Relaxed structures: P41212 Ti5Si4(001) on Fm-3m Al(111)

3 cells of Ti5Si4(001) on 20 of Al(111), with [110] along [1-21]; the film is strained by +3.2% and −0.7% in the plane and −0.4% along its normal. The learned potential PET-MAD placed the film on the substrate, for up to three pairs of terminations. DFT then relaxed up to 6 Å on each side of the interface, with the rest of the substrate held and the rest of the film rigid, and the same atoms of each slab alone.

The interface (120 Al, 48 Si and 60 Ti atoms), relaxed in r2SCAN+rVV10:
228
Lattice="0 9.7434 0 -14.0635 -4.8717 0 0 0 38.4" pbc="T T F"
Al -12.659 -4.069 6.913
Al -11.252 -1.633 6.913
Al -8.44 -1.633 6.913
Al -5.627 -1.633 6.913
Al -12.659 0.803 6.913
Al -9.846 0.803 6.913
Al -7.033 0.803 6.913
Al -4.221 0.803 6.913
Al -1.408 0.803 6.913
Al -11.252 3.239 6.913
Al -8.44 3.239 6.913
Al -5.627 3.239 6.913
Al -2.814 3.239 6.913
Al -0.002 3.239 6.913
Al -9.846 5.675 6.913
Al -7.033 5.675 6.913
Al -4.221 5.675 6.913
Al -1.408 5.675 6.913
Al -2.814 8.11 6.913
Al -0.002 8.111 6.913
Al -14.062 -3.252 9.231
Al -11.249 -3.252 9.231
Al -12.655 -0.816 9.231
Al -9.843 -0.816 9.231
Al -7.03 -0.816 9.231
Al -4.217 -0.816 9.231
Al -14.062 1.62 9.231
Al -11.249 1.62 9.231
Al -8.437 1.62 9.231
Al -5.624 1.62 9.231
Al -2.811 1.62 9.231
Al -12.655 4.056 9.231
Al -9.843 4.056 9.231
Al -7.03 4.056 9.231
Al -4.217 4.056 9.231
Al -1.405 4.056 9.231
Al -8.437 6.492 9.231
Al -5.624 6.492 9.231
Al -2.811 6.492 9.231
Al -1.405 8.927 9.231
Al -12.657 -2.436 11.528
Al -9.844 -2.436 11.528
Al -7.032 -2.436 11.528
Al -11.251 0 11.528
Al -8.438 0 11.528
Al -5.625 0 11.528
Al -2.813 0 11.528
Al 0 0 11.528
Al -12.657 2.436 11.528
Al -9.844 2.436 11.528
Al -7.032 2.436 11.528
Al -4.219 2.436 11.528
Al -1.406 2.436 11.528
Al -11.251 4.872 11.528
Al -8.438 4.872 11.528
Al -5.625 4.872 11.528
Al -2.813 4.872 11.528
Al 0 4.872 11.528
Al -4.219 7.308 11.528
Al -1.406 7.308 11.528
Al -12.657 -4.06 13.824
Al -11.251 -1.624 13.824
Al -8.438 -1.624 13.824
Al -5.625 -1.624 13.824
Al -12.657 0.812 13.824
Al -9.844 0.812 13.824
Al -7.032 0.812 13.824
Al -4.219 0.812 13.824
Al -1.406 0.812 13.824
Al -11.251 3.248 13.824
Al -8.438 3.248 13.824
Al -5.625 3.248 13.824
Al -2.813 3.248 13.824
Al 0 3.248 13.824
Al -9.844 5.684 13.824
Al -7.032 5.684 13.824
Al -4.219 5.684 13.824
Al -1.406 5.684 13.824
Al -2.813 8.12 13.824
Al 0 8.12 13.824
Al -11.239 1.572 16.038
Al -8.467 1.577 16.023
Al -6.976 4.046 16.049
Al -11.205 -3.226 16.06
Al -5.59 1.579 16.061
Al -0.114 1.639 16.142
Al -14.059 1.664 16.105
Al -8.433 6.608 16.051
Al -1.452 8.985 16.147
Al -4.224 -0.845 16.24
Al -2.842 1.621 16.199
Al -9.932 4.043 16.176
Al -1.438 4.04 16.211
Al -5.638 6.482 16.201
Al -2.755 6.489 16.178
Al -12.674 -0.836 16.294
Al -4.189 4.13 16.253
Al -12.7 4.167 16.275
Al -7.031 -0.794 16.447
Al -9.864 -0.737 16.563
Al -7.127 2.225 18.114
Al -8.329 4.92 18.068
Al -12.404 2.244 18.233
Al -12.685 -3.205 18.262
Al -4.477 2.407 18.343
Al -9.767 1.809 18.381
Al -0.361 5.114 18.427
Al -9.911 -2.615 18.482
Al -4.092 6.961 18.459
Al -1.094 7.672 18.481
Al -1.589 0.674 18.597
Al -6.783 7.134 18.686
Al -5.37 -0.164 18.823
Al -10.721 4.379 19.074
Al -8.261 -0.415 19.412
Al -11.168 -0.278 19.382
Al -3.827 4.558 19.625
Al -1.724 3.228 19.681
Al -13.27 4.348 19.671
Al -6.371 4.437 19.679
Si -13.268 -1.444 19.999
Si -3.101 -1.073 19.975
Si -8.559 3.314 20.066
Ti -8.462 6.109 20.54
Ti -13.212 1.421 20.609
Ti -3.586 1.395 20.61
Ti -6.631 1.536 20.62
Ti -2.062 6.299 20.601
Ti -11.478 -3.35 20.656
Ti -5.096 6.499 21.128
Ti -9.797 1.351 21.21
Ti -0.436 1.476 21.263
Si -9.827 -1.469 21.359
Si -0.621 8.234 21.507
Si -5.173 -0.488 21.565
Si -5.125 3.339 21.559
Si -9.959 4.324 21.762
Si -0.506 4.355 21.808
Ti -7.519 -0.946 22.138
Ti -12.324 3.937 22.201
Ti -2.851 3.944 22.219
Ti -12.151 -0.953 22.251
Ti -7.5 3.897 22.29
Ti -2.876 -0.929 22.434
Si -11.786 1.479 22.843
Si -7.079 6.34 22.809
Si -2.402 1.482 22.902
Si -12.616 -3.402 22.988
Si -7.901 1.438 22.954
Si -3.257 6.34 22.956
Ti -9.866 -3.363 23.34
Ti -5.167 1.423 23.39
Ti -0.497 6.365 23.403
Ti -9.846 -0.215 23.714
Ti -5.172 4.67 23.755
Ti -0.494 9.53 23.756
Ti -9.86 2.914 24.158
Ti -0.485 2.935 24.17
Ti -5.184 7.809 24.154
Si -7.97 -1.905 24.499
Si -12.66 2.97 24.532
Si -3.299 2.966 24.544
Si -11.763 -1.91 24.694
Si -7.082 2.945 24.703
Si -2.407 7.809 24.75
Ti -12.149 0.522 25.209
Ti -2.776 0.509 25.228
Ti -7.462 5.391 25.195
Ti -7.494 0.475 25.266
Ti -2.81 5.346 25.271
Ti -12.184 5.36 25.279
Si -5.146 0.063 25.85
Si -9.833 4.934 25.85
Si -0.458 4.934 25.85
Si -9.853 1.023 26.023
Si -0.477 1.023 26.023
Si -5.165 5.895 26.023
Ti -9.812 -1.889 26.404
Ti -5.124 2.983 26.404
Ti -0.436 7.855 26.404
Ti -6.771 -1.899 26.773
Ti -11.459 2.972 26.773
Ti -2.083 2.972 26.773
Ti -13.101 -1.891 27.156
Ti -8.413 2.981 27.156
Ti -3.726 7.853 27.156
Si -13.077 1.003 27.53
Si -3.701 1.004 27.53
Si -8.389 5.875 27.53
Si -8.396 0.091 27.698
Si -13.084 4.963 27.698
Si -3.708 4.963 27.698
Ti -6.047 0.479 28.29
Ti -10.735 5.351 28.29
Ti -1.359 5.351 28.29
Ti -10.787 0.515 28.354
Ti -1.411 0.515 28.354
Ti -6.099 5.386 28.354
Si -11.172 -1.922 28.883
Si -6.484 2.95 28.883
Si -1.796 7.822 28.883
Si -5.559 -1.909 29.041
Si -10.247 2.962 29.041
Si -0.872 2.962 29.041
Ti -8.379 -1.965 29.281
Ti -13.066 2.906 29.281
Ti -3.691 2.906 29.281
Ti -13.062 -0.237 29.83
Ti -3.687 -0.237 29.83
Ti -8.374 4.635 29.83
Ti -13.036 -3.442 30.097
Ti -8.348 1.43 30.097
Ti -3.66 6.301 30.097
Si -10.251 -3.349 30.655
Si -11.211 1.533 30.747
Si -5.563 1.523 30.655
Si -1.835 1.533 30.747
Si -6.523 6.404 30.747
Si -0.875 6.395 30.655
Ti -10.749 -0.892 31.208
Ti -6.061 3.979 31.208
Ti -1.374 8.851 31.208
Ti -5.989 -0.863 31.287
Ti -10.676 4.009 31.287
Ti -1.301 4.009 31.287
Si -8.373 -0.704 31.576
Si -13.061 4.168 31.576
Si -3.686 4.168 31.576

The strained slab of P41212 Ti5Si4(001) alone (48 Si and 60 Ti atoms), relaxed in r2SCAN+rVV10:
108
Lattice="0 9.7434 0 -14.0635 -4.8717 0 0 0 25.6" pbc="T T F"
Si -13.108 -1.227 7.012
Si -3.733 -1.227 7.012
Si -8.42 3.645 7.012
Ti -11.493 -3.351 7.744
Ti -13.213 1.367 7.691
Ti -3.838 1.368 7.691
Ti -6.806 1.521 7.743
Ti -8.526 6.239 7.691
Ti -2.118 6.393 7.743
Si -9.922 -1.468 8.385
Ti -9.732 1.696 8.421
Ti -0.356 1.696 8.421
Si -5.234 3.404 8.385
Ti -5.044 6.567 8.421
Si -0.547 8.276 8.385
Si -5.297 -0.52 8.654
Si -9.985 4.352 8.653
Si -0.609 4.352 8.653
Ti -7.638 -0.911 9.263
Ti -12.326 3.961 9.263
Ti -2.95 3.961 9.263
Ti -12.242 -0.932 9.409
Ti -2.867 -0.932 9.409
Ti -7.554 3.94 9.409
Si -11.829 1.5 9.857
Si -2.453 1.5 9.857
Si -7.141 6.371 9.857
Si -12.586 -3.401 10.042
Si -7.898 1.471 10.042
Si -3.21 6.343 10.043
Ti -9.879 -3.412 10.386
Ti -5.191 1.459 10.386
Ti -0.503 6.331 10.386
Ti -9.886 -0.181 10.749
Ti -5.198 4.691 10.749
Ti -0.51 9.563 10.749
Ti -9.891 2.945 11.193
Ti -0.515 2.944 11.193
Ti -5.203 7.816 11.193
Si -8.016 -1.892 11.567
Si -12.703 2.98 11.567
Si -3.328 2.98 11.567
Si -11.772 -1.913 11.774
Si -7.084 2.959 11.774
Si -2.396 7.831 11.774
Ti -12.174 0.524 12.243
Ti -2.798 0.524 12.243
Ti -7.486 5.396 12.243
Ti -7.51 0.48 12.328
Ti -12.197 5.352 12.328
Ti -2.822 5.352 12.328
Si -5.162 0.065 12.894
Si -9.85 4.937 12.894
Si -0.475 4.937 12.894
Si -9.87 1.026 13.066
Si -0.494 1.026 13.066
Si -5.182 5.897 13.066
Ti -9.829 -1.886 13.448
Ti -5.141 2.985 13.448
Ti -0.453 7.857 13.448
Ti -6.788 -1.897 13.817
Ti -11.476 2.975 13.817
Ti -2.1 2.975 13.817
Ti -13.118 -1.888 14.2
Ti -8.43 2.984 14.2
Ti -3.743 7.855 14.2
Si -13.094 1.006 14.574
Si -3.718 1.006 14.574
Si -8.406 5.878 14.574
Si -8.413 0.094 14.742
Si -13.101 4.965 14.742
Si -3.725 4.965 14.742
Ti -6.064 0.482 15.334
Ti -10.752 5.353 15.334
Ti -1.376 5.353 15.334
Ti -10.804 0.517 15.398
Ti -1.428 0.517 15.398
Ti -6.116 5.389 15.398
Si -11.188 -1.919 15.927
Si -6.501 2.953 15.927
Si -1.813 7.824 15.927
Si -5.576 -1.907 16.085
Si -10.264 2.965 16.085
Si -0.888 2.965 16.085
Ti -8.396 -1.963 16.325
Ti -13.083 2.909 16.325
Ti -3.708 2.909 16.325
Ti -13.079 -0.234 16.874
Ti -3.703 -0.234 16.874
Ti -8.391 4.638 16.874
Ti -13.053 -3.439 17.141
Ti -8.365 1.432 17.141
Ti -3.677 6.304 17.141
Si -10.268 -3.346 17.699
Si -5.58 1.526 17.699
Si -0.892 6.397 17.699
Si -11.228 1.535 17.791
Si -1.852 1.535 17.791
Si -6.54 6.407 17.791
Ti -10.766 -0.89 18.252
Ti -6.005 -0.861 18.331
Ti -10.693 4.011 18.331
Ti -6.078 3.982 18.252
Ti -1.318 4.011 18.331
Ti -1.391 8.853 18.252
Si -8.39 -0.702 18.62
Si -13.078 4.17 18.62
Si -3.702 4.17 18.62

The interface (120 Al, 48 Si and 60 Ti atoms), relaxed in r2SCAN+rVV10:
228
Lattice="0 9.7434 0 -14.0635 -4.8717 0 0 0 38.4" pbc="T T F"
Al -12.659 -4.069 6.902
Al -11.252 -1.633 6.902
Al -8.44 -1.633 6.902
Al -5.627 -1.633 6.902
Al -12.659 0.803 6.902
Al -9.846 0.803 6.902
Al -7.033 0.803 6.902
Al -4.221 0.803 6.902
Al -1.408 0.803 6.902
Al -11.252 3.239 6.902
Al -8.44 3.239 6.902
Al -5.627 3.239 6.902
Al -2.814 3.239 6.902
Al -0.002 3.239 6.902
Al -9.846 5.675 6.902
Al -7.033 5.675 6.902
Al -4.221 5.675 6.902
Al -1.408 5.675 6.902
Al -2.814 8.11 6.902
Al -0.002 8.111 6.902
Al -14.062 -3.252 9.221
Al -11.249 -3.252 9.221
Al -12.655 -0.816 9.221
Al -9.843 -0.816 9.221
Al -7.03 -0.816 9.221
Al -4.217 -0.816 9.221
Al -14.062 1.62 9.221
Al -11.249 1.62 9.221
Al -8.437 1.62 9.221
Al -5.624 1.62 9.221
Al -2.811 1.62 9.221
Al -12.655 4.056 9.221
Al -9.843 4.056 9.221
Al -7.03 4.056 9.221
Al -4.217 4.056 9.221
Al -1.405 4.056 9.221
Al -8.437 6.492 9.221
Al -5.624 6.492 9.221
Al -2.811 6.492 9.221
Al -1.405 8.927 9.221
Al -12.657 -2.436 11.517
Al -9.844 -2.436 11.517
Al -7.032 -2.436 11.517
Al -11.251 0 11.517
Al -8.438 0 11.517
Al -5.625 0 11.517
Al -2.813 0 11.517
Al 0 0 11.517
Al -12.657 2.436 11.517
Al -9.844 2.436 11.517
Al -7.032 2.436 11.517
Al -4.219 2.436 11.517
Al -1.406 2.436 11.517
Al -11.251 4.872 11.517
Al -8.438 4.872 11.517
Al -5.625 4.872 11.517
Al -2.813 4.872 11.517
Al 0 4.872 11.517
Al -4.219 7.308 11.517
Al -1.406 7.308 11.517
Al -12.657 -4.06 13.814
Al -11.251 -1.624 13.814
Al -8.438 -1.624 13.814
Al -5.625 -1.624 13.814
Al -12.657 0.812 13.814
Al -9.844 0.812 13.814
Al -7.032 0.812 13.814
Al -4.219 0.812 13.814
Al -1.406 0.812 13.814
Al -11.251 3.248 13.814
Al -8.438 3.248 13.814
Al -5.625 3.248 13.814
Al -2.813 3.248 13.814
Al 0 3.248 13.814
Al -9.844 5.684 13.814
Al -7.032 5.684 13.814
Al -4.219 5.684 13.814
Al -1.406 5.684 13.814
Al -2.813 8.12 13.814
Al 0 8.12 13.814
Al -11.161 -3.28 16.021
Al -2.808 1.608 15.963
Al -0.076 1.599 16.046
Al -8.41 6.536 16.039
Al -4.294 -0.89 16.069
Al -11.27 1.595 16.097
Al -6.966 3.996 16.099
Al -2.777 6.521 16.114
Al -12.714 -0.809 16.192
Al -9.857 -0.766 16.178
Al -7.07 -0.784 16.247
Al -8.443 1.619 16.218
Al -12.671 4.082 16.235
Al -4.208 4.065 16.193
Al -1.372 4.094 16.154
Al -5.592 1.582 16.253
Al -9.856 4.019 16.276
Al -5.631 6.42 16.277
Al -1.402 8.935 16.319
Al -0.002 6.464 16.983
Al -12.633 -2.903 18.074
Al -3.326 0.31 18.187
Al -2.694 2.898 18.229
Al -8.174 5.012 18.192
Al -10.105 -2.369 18.391
Al -11.976 2.619 18.439
Al -7.085 -2.364 18.55
Al -2.046 5.448 18.514
Al -4.411 7.444 18.531
Al -11.542 0.038 18.598
Al -6.515 2.854 18.587
Al -8.77 -0.14 18.737
Al -6.046 0.074 18.766
Al -9.368 2.511 18.779
Al -13.72 4.572 18.93
Al -1.79 8.033 18.905
Al -0.086 3.809 18.967
Al -4.569 4.676 19.018
Al -10.833 4.878 19.056
Ti -13.943 1.594 19.945
Ti -4.47 1.777 20.075
Al -1.508 1.65 20.222
Ti -8.856 6.305 20.388
Si -7.872 4.013 20.535
Ti -12.473 -3.297 20.669
Si -3.112 -0.361 20.738
Ti -7.662 1.413 20.669
Ti -3.085 6.441 20.744
Si -12.514 -0.332 20.871
Si -7.742 -1.197 21.047
Si -12.454 3.615 20.99
Si -3.099 3.757 21.051
Ti -10.142 -0.894 21.417
Ti -5.512 4.009 21.528
Ti -0.766 8.916 21.51
Ti -5.398 -0.844 21.581
Ti -10.14 3.98 21.675
Ti -0.753 4.039 21.687
Si -9.696 1.547 22.204
Si -10.505 -3.274 22.334
Si -5.782 1.605 22.322
Si -5.07 6.477 22.251
Si -1.108 6.508 22.306
Si -0.273 1.62 22.365
Ti -12.481 1.63 22.72
Ti -3.076 1.634 22.694
Ti -7.798 6.614 22.875
Ti -12.45 -1.584 23.098
Ti -7.785 3.279 23.063
Ti -3.093 8.165 23.074
Ti -7.756 0.158 23.523
Ti -12.45 5.023 23.521
Ti -3.101 5.045 23.527
Si -10.567 0.087 23.853
Si -1.222 0.1 23.896
Si -5.911 4.981 23.878
Si -4.976 0.124 24.027
Si -9.7 4.992 24.082
Si -0.306 5.011 24.057
Ti -10.069 2.55 24.542
Ti -10.095 -2.273 24.644
Ti -5.416 2.605 24.625
Ti -0.686 2.586 24.609
Ti -5.382 7.45 24.583
Ti -0.72 7.477 24.636
Si -7.758 -1.821 25.223
Si -12.44 3.012 25.193
Si -3.072 3.027 25.195
Si -12.44 -2.811 25.374
Si -7.76 2.067 25.36
Si -3.07 6.944 25.364
Ti -12.424 0.106 25.761
Ti -3.048 0.106 25.761
Ti -7.736 4.977 25.761
Ti -9.39 0.113 26.139
Ti -0.015 0.113 26.139
Ti -4.703 4.984 26.139
Ti -6.329 0.117 26.514
Ti -11.017 4.989 26.514
Ti -1.641 4.989 26.514
Si -11.006 2.07 26.881
Si -1.631 2.07 26.881
Si -6.318 6.942 26.881
Si -11.016 -1.86 27.079
Si -6.328 3.012 27.079
Si -1.641 7.883 27.079
Ti -8.674 -2.258 27.626
Ti -13.362 2.613 27.626
Ti -3.986 2.613 27.626
Ti -13.398 -2.286 27.677
Ti -8.711 2.586 27.677
Ti -4.023 7.458 27.677
Si -13.786 0.136 28.234
Si -4.41 0.136 28.234
Si -9.098 5.008 28.234
Si -8.163 0.12 28.383
Si -12.851 4.992 28.383
Si -3.475 4.992 28.383
Ti -10.992 0.205 28.699
Ti -1.616 0.205 28.699
Ti -6.304 5.077 28.699
Ti -6.308 -1.586 29.144
Ti -10.996 3.286 29.144
Ti -1.62 3.286 29.144
Ti -10.986 -3.272 29.675
Ti -6.298 1.6 29.675
Ti -1.61 6.471 29.675
Si -13.701 -3.244 30.022
Si -12.977 1.63 29.952
Si -9.014 1.628 30.022
Si -3.601 1.63 29.952
Si -8.289 6.502 29.952
Si -4.326 6.5 30.022
Ti -13.373 -0.82 30.622
Ti -3.998 -0.82 30.622
Ti -8.686 4.052 30.622
Ti -8.61 -0.85 30.692
Ti -13.298 4.022 30.692
Ti -3.922 4.022 30.692
Si -11.001 -1.019 31.158
Si -6.313 3.853 31.158
Si -1.625 8.725 31.158
Ti -11.013 1.582 31.459
Ti -1.637 1.582 31.459
Ti -6.325 6.454 31.459
Si -6.293 -0.634 31.565
Si -10.981 4.237 31.565
Si -1.605 4.237 31.565

The strained slab of P41212 Ti5Si4(001) alone (48 Si and 60 Ti atoms), relaxed in r2SCAN+rVV10:
108
Lattice="0 9.7434 0 -14.0635 -4.8717 0 0 0 25.6" pbc="T T F"
Ti -13.883 1.561 7.121
Ti -4.506 1.562 7.121
Ti -9.195 6.432 7.121
Si -12.523 -0.58 7.54
Si -3.147 -0.579 7.54
Si -7.835 4.292 7.541
Ti -12.322 -3.349 7.695
Ti -7.634 1.522 7.695
Ti -2.946 6.396 7.694
Si -7.801 -1.174 7.848
Si -12.489 3.698 7.848
Si -3.113 3.699 7.848
Ti -10.204 -0.952 8.451
Ti -5.516 3.92 8.451
Ti -0.828 8.792 8.451
Ti -5.456 -0.882 8.569
Ti -10.144 3.99 8.569
Ti -0.768 3.99 8.569
Si -9.7 1.536 9.111
Si -0.325 1.536 9.111
Si -5.012 6.408 9.111
Si -10.45 -3.312 9.28
Si -5.762 1.56 9.28
Si -1.075 6.431 9.28
Ti -12.467 1.55 9.507
Ti -3.091 1.549 9.507
Ti -7.779 6.421 9.507
Ti -12.455 -1.653 10.001
Ti -7.767 3.218 10.001
Ti -3.079 8.09 10.001
Ti -7.748 0.124 10.442
Ti -12.436 4.995 10.442
Ti -3.06 4.995 10.442
Si -10.576 0.046 10.772
Si -1.2 0.046 10.772
Si -5.888 4.918 10.772
Si -4.972 0.067 10.975
Si -9.66 4.939 10.975
Si -0.284 4.939 10.975
Ti -10.057 2.504 11.463
Ti -0.681 2.505 11.463
Ti -5.369 7.376 11.463
Ti -10.081 -2.325 11.567
Ti -5.393 2.547 11.567
Ti -0.706 7.419 11.567
Si -7.735 -1.901 12.102
Si -12.423 2.97 12.102
Si -3.047 2.97 12.102
Si -12.434 -2.858 12.276
Si -7.747 2.014 12.276
Si -3.059 6.886 12.276
Ti -12.407 0.046 12.664
Ti -3.032 0.046 12.664
Ti -7.719 4.918 12.664
Ti -14.062 -4.819 13.042
Ti -9.374 0.053 13.042
Ti -4.686 4.925 13.042
Ti -6.313 0.058 13.416
Ti -11.001 4.93 13.416
Ti -1.625 4.93 13.416
Si -10.99 2.011 13.783
Si -1.614 2.011 13.783
Si -6.302 6.882 13.783
Si -11 -1.92 13.982
Si -6.312 2.952 13.982
Si -1.624 7.824 13.982
Ti -8.658 -2.318 14.528
Ti -13.345 2.554 14.528
Ti -3.97 2.554 14.528
Ti -13.382 -2.345 14.579
Ti -8.694 2.527 14.579
Ti -4.006 7.398 14.579
Si -13.769 0.076 15.136
Si -4.394 0.076 15.136
Si -9.082 4.948 15.136
Si -8.146 0.061 15.285
Si -12.834 4.933 15.285
Si -3.458 4.933 15.285
Ti -10.975 0.145 15.601
Ti -1.6 0.145 15.601
Ti -6.287 5.017 15.601
Ti -6.291 -1.645 16.046
Ti -10.979 3.226 16.046
Ti -1.604 3.226 16.046
Ti -10.969 -3.331 16.578
Ti -6.281 1.54 16.578
Ti -1.593 6.412 16.578
Si -13.685 -3.303 16.924
Si -12.961 1.571 16.854
Si -8.997 1.569 16.924
Si -3.585 1.571 16.854
Si -8.273 6.443 16.854
Si -4.309 6.441 16.924
Ti -13.357 -0.879 17.524
Ti -3.981 -0.879 17.524
Ti -8.669 3.993 17.524
Ti -8.593 -0.91 17.594
Ti -13.281 3.962 17.594
Ti -3.906 3.962 17.594
Si -10.984 -1.078 18.06
Si -6.296 3.794 18.06
Si -1.609 8.665 18.06
Ti -10.996 1.523 18.361
Ti -1.62 1.523 18.361
Ti -6.308 6.395 18.361
Si -6.277 -0.694 18.467
Si -10.964 4.178 18.467
Si -1.589 4.178 18.467

The interface (120 Al, 48 Si and 60 Ti atoms), relaxed in r2SCAN+rVV10:
228
Lattice="0 9.7434 0 -14.0635 -4.8717 0 0 0 38.4" pbc="T T F"
Al -12.659 -4.069 6.878
Al -11.252 -1.633 6.878
Al -8.44 -1.633 6.878
Al -5.627 -1.633 6.878
Al -12.659 0.803 6.878
Al -9.846 0.803 6.878
Al -7.033 0.803 6.878
Al -4.221 0.803 6.878
Al -1.408 0.803 6.878
Al -11.252 3.239 6.878
Al -8.44 3.239 6.878
Al -5.627 3.239 6.878
Al -2.814 3.239 6.878
Al -0.002 3.239 6.878
Al -9.846 5.675 6.878
Al -7.033 5.675 6.878
Al -4.221 5.675 6.878
Al -1.408 5.675 6.878
Al -2.814 8.11 6.878
Al -0.002 8.111 6.878
Al -14.062 -3.252 9.197
Al -11.249 -3.252 9.197
Al -12.655 -0.816 9.197
Al -9.843 -0.816 9.197
Al -7.03 -0.816 9.197
Al -4.217 -0.816 9.197
Al -14.062 1.62 9.197
Al -11.249 1.62 9.197
Al -8.437 1.62 9.197
Al -5.624 1.62 9.197
Al -2.811 1.62 9.197
Al -12.655 4.056 9.197
Al -9.843 4.056 9.197
Al -7.03 4.056 9.197
Al -4.217 4.056 9.197
Al -1.405 4.056 9.197
Al -8.437 6.492 9.197
Al -5.624 6.492 9.197
Al -2.811 6.492 9.197
Al -1.405 8.927 9.197
Al -12.657 -2.436 11.493
Al -9.844 -2.436 11.493
Al -7.032 -2.436 11.493
Al -11.251 0 11.493
Al -8.438 0 11.493
Al -5.625 0 11.493
Al -2.813 0 11.493
Al 0 0 11.493
Al -12.657 2.436 11.493
Al -9.844 2.436 11.493
Al -7.032 2.436 11.493
Al -4.219 2.436 11.493
Al -1.406 2.436 11.493
Al -11.251 4.872 11.493
Al -8.438 4.872 11.493
Al -5.625 4.872 11.493
Al -2.813 4.872 11.493
Al 0 4.872 11.493
Al -4.219 7.308 11.493
Al -1.406 7.308 11.493
Al -12.657 -4.06 13.79
Al -11.251 -1.624 13.79
Al -8.438 -1.624 13.79
Al -5.625 -1.624 13.79
Al -12.657 0.812 13.79
Al -9.844 0.812 13.79
Al -7.032 0.812 13.79
Al -4.219 0.812 13.79
Al -1.406 0.812 13.79
Al -11.251 3.248 13.79
Al -8.438 3.248 13.79
Al -5.625 3.248 13.79
Al -2.813 3.248 13.79
Al 0 3.248 13.79
Al -9.844 5.684 13.79
Al -7.032 5.684 13.79
Al -4.219 5.684 13.79
Al -1.406 5.684 13.79
Al -2.813 8.12 13.79
Al 0 8.12 13.79
Al -14.058 1.636 16.04
Al -12.658 -0.815 16.117
Al -9.864 -0.794 16.138
Al -7.043 -0.789 16.066
Al -5.664 1.619 16.101
Al -2.813 1.602 16.117
Al -11.241 1.66 16.051
Al -8.439 1.663 16.096
Al -12.648 4.131 16.081
Al -4.192 4.07 16.061
Al -1.368 4.059 16.148
Al -8.411 6.488 16.075
Al -5.57 6.528 16.067
Al -2.831 6.538 16.088
Al -1.42 8.963 16.141
Al -14.047 -3.215 16.19
Al -11.251 -3.211 16.202
Al -4.216 -0.772 16.25
Al -9.822 4.093 16.174
Al -7.027 4.103 16.186
Al -12.687 2.327 18.248
Al -4.349 2.283 18.309
Al -2.707 4.952 18.33
Al -6.905 7.142 18.267
Al -1.34 7.227 18.306
Al -9.609 -2.523 18.439
Al -11.315 0.006 18.356
Al -0.08 0.043 18.418
Al -8.61 0.16 18.373
Al -9.96 2.477 18.439
Al -7.135 2.463 18.438
Al -5.424 4.867 18.363
Al -14.028 -0.064 18.453
Al -5.846 -0.06 18.503
Al -1.529 2.366 18.49
Al -11.048 4.957 18.469
Al -4.135 7.345 18.543
Al -3.234 0.288 19.731
Al -8.039 5.117 19.697
Al -12.644 -2.886 19.76
Si -10.68 -1.272 20.399
Ti -7.862 -1.33 20.37
Si -5.977 3.538 20.418
Ti -3.225 3.46 20.402
Ti -12.564 3.851 20.365
Si -1.287 8.478 20.411
Si -5.218 -1.313 20.727
Si -9.932 3.607 20.749
Si -0.527 3.598 20.671
Ti -10.198 1.132 20.946
Ti -5.557 5.981 20.962
Ti -0.883 6.043 20.984
Ti -5.569 1.143 21.062
Ti -0.882 1.142 21.051
Ti -10.27 6.072 21.097
Si -12.578 1.624 21.77
Si -7.907 0.734 21.904
Si -3.217 5.594 21.883
Si -7.907 6.457 21.916
Si -12.621 -4.097 22.027
Si -3.233 1.555 21.96
Ti -12.581 -1.339 22.338
Ti -7.897 3.591 22.317
Ti -3.204 8.469 22.324
Ti -9.511 -1.289 22.675
Ti -4.822 3.564 22.683
Ti -0.125 8.447 22.669
Ti -6.493 -1.281 23.109
Ti -11.194 3.599 23.103
Ti -1.805 3.599 23.083
Si -11.112 0.674 23.391
Si -6.399 5.513 23.438
Si -1.72 0.622 23.478
Si -1.743 6.456 23.536
Si -11.111 -3.257 23.622
Si -6.447 1.591 23.575
Ti -13.464 1.199 24.168
Ti -4.118 1.19 24.239
Ti -8.777 6.065 24.224
Ti -13.501 -3.699 24.309
Ti -8.817 1.152 24.256
Ti -4.104 6.025 24.26
Si -13.891 -1.271 24.745
Si -4.506 -1.296 24.748
Si -9.198 3.584 24.746
Si -8.324 -1.281 24.953
Si -13.013 3.583 24.953
Si -3.628 3.587 24.954
Ti -11.114 -1.254 25.266
Ti -6.426 3.583 25.276
Ti -1.741 8.436 25.279
Ti -11.115 1.882 25.715
Ti -1.74 1.882 25.715
Ti -6.428 6.754 25.715
Ti -6.397 0.164 26.113
Ti -11.084 5.035 26.113
Ti -1.709 5.035 26.113
Si -12.996 0.186 26.479
Si -3.621 0.186 26.479
Si -8.308 5.057 26.479
Si -13.871 -4.69 26.675
Si -9.183 0.181 26.675
Si -4.495 5.053 26.675
Ti -13.51 -2.264 27.136
Ti -8.823 2.608 27.136
Ti -4.135 7.48 27.136
Ti -8.781 -2.297 27.233
Ti -13.469 2.575 27.233
Ti -4.093 2.575 27.233
Si -11.122 -2.712 27.797
Si -6.434 2.159 27.797
Si -1.746 7.031 27.797
Si -6.418 -1.733 27.982
Si -11.106 3.139 27.982
Si -1.73 3.139 27.982
Ti -11.158 0.197 28.329
Ti -1.783 0.197 28.329
Ti -6.471 5.068 28.329
Ti -4.808 0.2 28.738
Ti -9.496 5.071 28.738
Ti -0.12 5.071 28.738
Ti -7.848 0.236 29.189
Ti -12.536 5.107 29.189
Ti -3.161 5.107 29.189
Si -12.59 -1.837 29.462
Si -7.902 3.034 29.462
Si -3.215 7.906 29.462
Si -7.874 -2.723 29.592
Si -12.562 2.148 29.592
Si -3.186 2.148 29.592
Ti -10.213 -2.196 30.232
Ti -5.525 2.676 30.232
Ti -0.838 7.547 30.232
Ti -10.198 2.725 30.343
Ti -0.822 2.725 30.343
Ti -5.51 7.596 30.343
Si -9.922 0.263 30.83
Si -0.546 0.263 30.83
Si -5.234 5.135 30.83
Ti -12.53 0.07 31.044
Ti -3.155 0.07 31.044
Ti -7.843 4.941 31.044
Si -5.847 0.299 31.145
Si -10.535 5.17 31.145
Si -1.159 5.17 31.145
Ti -12.591 -3.123 31.62
Ti -7.904 1.749 31.62
Ti -3.216 6.621 31.62
